Relaxed surfaces of Y2BiO2 (I4/mmm)

Miller indices refer to the conventional cell with roughly a = 3.9 Å, c = 13.5 Å. A slab's termination, or an adsorbate's site, needn't be the most stable one. Unless it was free, the lattice is the bulk crystal's, which may come from another functional.

A (100) slab (12 Bi, 24 O and 24 Y atoms), relaxed in r2SCAN:
60
Lattice="7.7377 0 0 0 13.4907 0 0 0 28.841" pbc="T T F"
Bi 0.005 0 8.275
O 3.873 3.198 9.497
O 3.873 10.293 9.497
Y 1.876 2.317 9.609
O 7.726 3.388 9.581
O 7.726 10.103 9.581
Y 1.876 11.174 9.609
Y 5.848 2.296 9.66
Y 5.848 11.195 9.66
Bi 1.981 6.745 10.317
Bi 7.721 0 11.441
Bi 3.915 0 11.494
O 1.927 3.267 11.538
O 5.806 3.411 11.513
Y 0.044 4.441 11.51
Y 3.823 4.366 11.451
Y 0.044 9.05 11.51
Y 3.823 9.124 11.451
O 5.806 10.08 11.513
O 1.927 10.223 11.538
O 3.858 3.358 13.443
Bi 1.948 6.745 13.442
Bi 5.826 6.745 13.43
O 3.858 10.133 13.443
Y 1.937 2.224 13.507
Y 5.799 2.278 13.469
O 0.01 3.341 13.459
O 0.01 10.15 13.459
Y 5.799 11.212 13.469
Y 1.937 11.267 13.507
Y 3.866 4.522 15.334
Y 3.866 8.969 15.334
Bi 3.855 0 15.399
Bi 7.715 0 15.411
O 1.946 3.387 15.398
O 5.793 3.404 15.382
Y 0.005 4.467 15.372
Y 0.005 9.024 15.372
O 1.946 10.103 15.398
O 5.793 10.086 15.382
Y 5.76 2.305 17.331
O 7.735 3.334 17.328
O 3.876 3.478 17.303
Bi 1.888 6.745 17.347
O 3.876 10.013 17.303
O 7.735 10.156 17.328
Y 5.76 11.186 17.331
Y 1.981 2.379 17.39
Bi 5.82 6.745 17.4
Y 1.981 11.112 17.39
Bi 3.822 0 18.524
Y 3.928 4.428 19.232
Y 7.693 4.45 19.181
Y 7.693 9.041 19.181
Y 3.928 9.062 19.232
O 5.815 3.358 19.26
O 1.931 3.547 19.344
O 1.931 9.943 19.344
O 5.815 10.133 19.26
Bi 5.799 6.745 20.566

A (100) slab with Bi2 beyond the crystal's formula (14 Bi, 24 O and 24 Y atoms), relaxed in r2SCAN:
62
Lattice="7.7377 0 0 0 13.4907 0 0 0 28.841" pbc="T T F"
Bi 0 0 8.26
O 3.871 3.153 9.452
O 7.736 3.335 9.542
O 7.736 10.156 9.542
O 3.871 10.338 9.452
Y 1.887 2.287 9.596
Y 5.85 2.282 9.611
Y 1.887 11.204 9.596
Y 5.85 11.208 9.611
Bi 1.968 6.745 10.344
Bi 5.771 6.745 10.444
Bi 7.737 0 11.412
Y 3.86 4.307 11.407
Y 3.86 9.184 11.407
Bi 3.881 0 11.489
O 1.932 3.24 11.515
O 5.807 3.259 11.521
Y 0.01 4.375 11.47
Y 0.01 9.116 11.47
O 5.807 10.231 11.521
O 1.932 10.25 11.515
O 3.862 3.36 13.444
Bi 1.937 6.745 13.444
O 3.862 10.13 13.444
Y 1.953 2.238 13.502
Y 5.785 2.262 13.504
O 0.007 3.319 13.455
Bi 5.81 6.745 13.522
O 0.007 10.172 13.455
Y 5.785 11.229 13.504
Y 1.953 11.252 13.502
Bi 7.731 0 15.319
Y 0.018 4.484 15.337
Y 3.851 4.507 15.339
Y 0.018 9.007 15.337
Y 3.851 8.984 15.339
Bi 3.866 0 15.397
O 1.941 3.385 15.397
O 5.796 3.427 15.386
O 1.941 10.106 15.397
O 5.796 10.064 15.386
O 3.872 3.505 17.326
O 7.734 3.486 17.32
O 3.872 9.986 17.326
O 7.734 10.005 17.32
Y 1.943 2.438 17.434
Y 5.794 2.37 17.371
Bi 1.922 6.745 17.352
Bi 5.804 6.745 17.429
Y 1.943 11.053 17.434
Y 5.794 11.12 17.371
Bi 0.032 0 18.397
Bi 3.835 0 18.497
Y 3.917 4.459 19.245
Y 7.691 4.463 19.23
Y 3.917 9.032 19.245
Y 7.691 9.028 19.23
O 5.805 3.41 19.299
O 5.805 10.08 19.299
O 1.933 3.592 19.389
O 1.933 9.898 19.389
Bi 5.803 6.745 20.581

A (100) slab with Bi2 beyond the crystal's formula (14 Bi, 24 O and 24 Y atoms), relaxed in r2SCAN:
62
Lattice="3.8689 0 0 0 26.9814 0 0 0 26.9066" pbc="T T F"
O 1.934 17.133 7.61
O 1.934 23.339 7.61
Y 0 18.056 7.85
Y 0 22.416 7.85
Bi 0 13.536 8.437
Bi 0 26.936 8.437
O 0 3.387 9.448
O 0 10.103 9.448
Y 1.934 2.4 9.485
Y 1.934 11.09 9.485
Bi 1.934 20.236 9.476
Y 1.934 15.904 9.559
O 0 16.995 9.645
O 0 23.477 9.645
Y 1.934 24.568 9.559
Bi 1.934 6.745 10.356
Y 0 4.37 11.404
Y 0 9.121 11.404
O 1.934 3.25 11.467
O 1.934 10.241 11.467
Bi 0 13.526 11.522
Bi 0 26.946 11.522
O 1.934 16.916 11.56
Y 0 18.003 11.649
Y 0 22.469 11.649
O 1.934 23.556 11.56
Y 1.934 2.251 13.443
O 0 3.339 13.407
Bi 1.934 6.745 13.447
O 0 10.152 13.407
Y 1.934 11.239 13.443
Y 1.934 15.742 13.464
O 0 16.83 13.499
Bi 1.934 20.236 13.459
O 0 23.642 13.499
Y 1.934 24.73 13.464
O 1.934 3.425 15.346
Y 0 4.513 15.258
Y 0 8.978 15.258
O 1.934 10.066 15.346
Bi 0 0.036 15.385
Bi 0 13.455 15.385
O 1.934 16.741 15.439
O 1.934 23.731 15.439
Y 0 17.86 15.502
Y 0 22.612 15.502
Bi 1.934 20.236 16.55
Y 1.934 2.414 17.348
O 0 3.505 17.262
O 0 9.986 17.262
Y 1.934 11.077 17.348
Bi 1.934 6.745 17.431
Y 1.934 15.891 17.422
Y 1.934 24.581 17.422
O 0 16.878 17.458
O 0 23.594 17.458
Bi 0 0.045 18.47
Bi 0 13.446 18.47
Y 0 4.566 19.057
Y 0 8.925 19.057
O 1.934 3.642 19.297
O 1.934 9.848 19.297

A (100) slab with Y4O4 beyond the crystal's formula (10 Bi, 24 O and 24 Y atoms), relaxed in r2SCAN:
58
Lattice="7.7377 0 0 0 13.4907 0 0 0 24.9721" pbc="T T F"
O 1.932 3.58 7.617
O 5.806 3.609 7.623
O 1.932 9.911 7.617
O 5.806 9.881 7.623
Y 3.86 4.56 7.827
Y 3.86 8.931 7.827
Y 0.009 4.561 7.852
Y 0.009 8.93 7.852
Bi 3.879 0 8.372
Bi 1.925 6.745 9.393
Y 1.97 2.345 9.543
Y 5.768 2.362 9.54
Y 1.97 11.145 9.543
Y 5.768 11.129 9.54
O 0.004 3.365 9.591
O 3.864 3.474 9.633
Bi 5.821 6.745 9.56
O 3.864 10.016 9.633
O 0.004 10.125 9.591
Bi 0.003 0 11.33
Bi 3.859 0 11.507
O 1.937 3.412 11.518
O 5.8 3.415 11.513
O 1.937 10.078 11.518
O 5.8 10.075 11.513
Y 0.008 4.509 11.574
Y 3.859 4.544 11.608
Y 3.859 8.947 11.608
Y 0.008 8.982 11.574
Y 1.926 2.236 13.399
Y 5.813 2.201 13.364
Y 1.926 11.254 13.399
Y 5.813 11.289 13.364
O 3.872 3.33 13.459
O 7.735 3.333 13.455
Bi 5.813 6.745 13.466
O 3.872 10.161 13.459
O 7.735 10.158 13.455
Bi 1.931 6.745 13.642
O 5.808 3.271 15.34
O 5.808 10.22 15.34
Bi 3.851 0 15.413
O 1.93 3.38 15.381
Y 3.904 4.384 15.432
Y 7.702 4.4 15.429
Y 3.904 9.107 15.432
Y 7.702 9.091 15.429
O 1.93 10.111 15.381
Bi 0.01 0 15.579
Bi 5.793 6.745 16.6
Y 1.926 2.185 17.12
Y 5.812 2.186 17.145
Y 1.926 11.306 17.12
Y 5.812 11.305 17.145
O 3.867 3.136 17.349
O 3.867 10.355 17.349
O 0.002 3.166 17.355
O 0.002 10.325 17.355

A (100) slab with Bi3 beyond the crystal's formula (14 Bi, 22 O and 22 Y atoms), relaxed in r2SCAN:
58
Lattice="3.8689 0 0 0 26.9814 0 0 0 26.9066" pbc="T T F"
O 1.934 9.477 7.717
Y 0 8.545 8.054
Bi 0 0.111 8.454
Bi 0 13.305 8.476
Y 1.934 15.83 9.427
O 0 16.797 9.364
O 0 23.591 9.367
Y 1.934 24.551 9.397
Y 1.934 10.865 9.54
Y 1.934 2.572 9.635
O 0 3.497 9.659
O 0 9.851 9.699
Bi 1.934 6.627 9.905
Bi 1.934 20.222 10.067
Y 0 17.849 11.299
Y 0 22.588 11.337
O 1.934 16.731 11.378
O 1.934 23.71 11.375
Bi 0 0.051 11.549
O 1.934 3.39 11.637
Y 0 4.495 11.614
O 1.934 10.047 11.625
Bi 0 13.422 11.56
Y 0 8.913 11.734
Bi 1.934 20.242 13.179
O 0 16.861 13.316
O 0 23.613 13.335
Y 1.934 15.785 13.39
Y 1.934 24.692 13.359
Y 1.934 2.29 13.547
Y 1.934 11.197 13.516
O 0 3.368 13.571
O 0 10.12 13.59
Bi 1.934 6.74 13.728
Y 0 18.069 15.173
Bi 0 13.56 15.346
O 1.934 16.934 15.282
Y 0 22.486 15.293
O 1.934 23.591 15.269
Bi 0 26.93 15.357
O 1.934 3.271 15.531
O 1.934 10.25 15.529
Y 0 4.393 15.57
Y 0 9.133 15.608
Bi 1.934 6.759 16.839
Bi 1.934 20.355 17.002
O 0 17.131 17.207
O 0 23.485 17.248
Y 1.934 24.41 17.272
Y 1.934 16.116 17.366
Y 1.934 2.431 17.509
O 0 3.39 17.539
O 0 10.185 17.543
Y 1.934 11.152 17.479
Bi 0 13.676 18.43
Bi 0 26.871 18.452
Y 0 18.436 18.853
O 1.934 17.505 19.19

A (100) slab with Bi3Y2 beyond the crystal's formula (14 Bi, 22 O and 24 Y atoms), relaxed in r2SCAN:
60
Lattice="7.7377 0 0 0 13.4907 0 0 0 28.841" pbc="T T F"
Bi 0.004 0.318 8.03
O 3.857 2.895 9.533
O 0.006 10.352 9.504
O 3.87 10.54 9.46
Y 1.874 11.399 9.623
Y 5.87 11.392 9.606
Y 5.669 1.844 9.826
Y 2.054 1.835 9.869
Bi 5.765 6.754 10.167
Bi 1.999 6.766 10.279
Y 3.868 4.295 11.304
Y 3.878 9.262 11.32
O 1.777 3.282 11.411
O 5.956 3.275 11.391
Y 7.734 9.167 11.374
O 1.926 10.289 11.48
O 5.819 10.294 11.472
Bi 3.881 13.447 11.618
Y 7.73 4.605 11.695
Bi 0.004 13.489 11.827
Y 5.826 2.239 13.436
O 3.86 3.357 13.353
Bi 1.968 6.746 13.424
O 0 10.11 13.432
O 3.871 10.137 13.415
Y 1.914 2.271 13.524
O 0.009 3.397 13.504
Bi 5.783 6.748 13.477
Y 1.925 11.228 13.511
Y 5.815 11.239 13.498
O 5.795 3.348 15.337
Y 3.889 4.474 15.317
Y 3.879 9.008 15.33
Y 7.726 8.997 15.343
Bi 3.835 -0.001 15.417
Y 7.715 4.507 15.405
O 1.932 10.099 15.426
O 5.804 10.126 15.409
Bi 0.02 13.488 15.364
O 1.943 3.388 15.488
Bi 5.799 6.748 17.014
Y 5.811 2.141 17.146
Bi 1.923 6.789 17.223
O 4.026 3.463 17.43
O 7.585 3.47 17.45
O 3.878 9.947 17.361
O 7.722 9.942 17.369
Y 1.935 2.45 17.537
Y 1.925 10.974 17.521
Y 5.807 11.069 17.468
Bi 3.804 13.47 18.562
Bi 0.039 13.482 18.674
Y 0.134 4.901 19.015
Y 3.749 4.91 18.972
Y 3.929 8.837 19.218
Y 7.671 8.844 19.235
O 1.946 3.85 19.308
O 5.797 9.884 19.337
O 1.934 9.696 19.381
Bi 5.799 6.427 20.811

A (100) slab with Bi2 beyond the crystal's formula (7 Bi, 10 O and 10 Y atoms), relaxed in r2SCAN:
27
Lattice="3.8689 0 0 0 13.4907 0 0 0 26.9066" pbc="T T F"
Bi 0 0 8.44
Y 1.934 2.502 9.496
O 0 3.447 9.494
O 0 10.044 9.494
Y 1.934 10.988 9.496
Bi 1.934 6.745 10.126
Bi 0 0 11.535
O 1.934 3.298 11.497
Y 0 4.415 11.474
Y 0 9.076 11.474
O 1.934 10.193 11.497
Y 1.934 2.269 13.453
O 0 3.345 13.453
Bi 1.934 6.745 13.453
O 0 10.146 13.453
Y 1.934 11.222 13.453
Bi 0 0 15.372
O 1.934 3.298 15.409
Y 0 4.415 15.433
Y 0 9.076 15.433
O 1.934 10.193 15.409
Bi 1.934 6.745 16.781
Y 1.934 2.502 17.41
O 0 3.447 17.412
O 0 10.044 17.412
Y 1.934 10.988 17.41
Bi 0 0 18.467
